Relaxed structures: MgSn2Br6

One point defect at a time was put into MgSn2Br6: Br vacancy; Mg-on-Sn antisite. The perfect cell has 27 atoms. Its lattice was held, and the atoms relaxed.

A neutral Br vacancy in MgSn2Br6 (P-31m), 27-atom cell, relaxed in LDA (VASP):
26
Lattice="3.5098 -6.0792 -6.208 -7.0197 0 -6.208 3.5098 6.0792 -6.208" pbc="T T T"
Br 1.146 -1.986 -13.779
Br -2.259 0.092 -13.836
Br 1.05 2.003 -13.836
Br -2.282 3.953 -13.777
Br -2.485 -4.086 -13.674
Br 4.781 0.109 -13.674
Mg -0.015 0.026 -12.434
Br -1.13 -1.88 -10.953
Br 2.194 0.039 -10.953
Br -1.144 1.982 -10.895
Sn -3.795 -2.277 -9.589
Sn 3.869 2.148 -9.589
Sn -0.04 -4.007 -9.327
Sn 3.49 -1.969 -9.327
Sn -3.509 1.968 -9.202
Sn 0.05 4.023 -9.202
Br -2.264 -0.147 -7.739
Br 1.26 1.887 -7.739
Br 1.153 -1.997 -7.548
Mg -0.04 0.069 -6.326
Br -1.137 1.97 -4.798
Br -1.085 -1.883 -4.741
Br -4.896 0.011 -4.724
Br 2.173 -0.002 -4.741
Br 2.439 4.246 -4.724
Mg 0.094 -0.163 -0.183

A neutral Mg-on-Sn antisite in MgSn2Br6 (P-31m), 27-atom cell, relaxed in LDA (VASP):
{"group": "R32", "cell": {"a": 12.158, "c": 18.624}, "sites": [["Br", "18f", 0.0959, 0.2069, 0.584], ["Br", "18f", 0.1013, 0.5427, 0.5928], ["Br", "18f", 0.1052, 0.2238, 0.2573], ["Mg", "3b", 0, 0, 0.5], ["Mg", "9d", 0, 0.3372, 0], ["Sn", "6c", 0, 0, 0.1611], ["Sn", "9e", 0, 0.6753, 0.5]]}
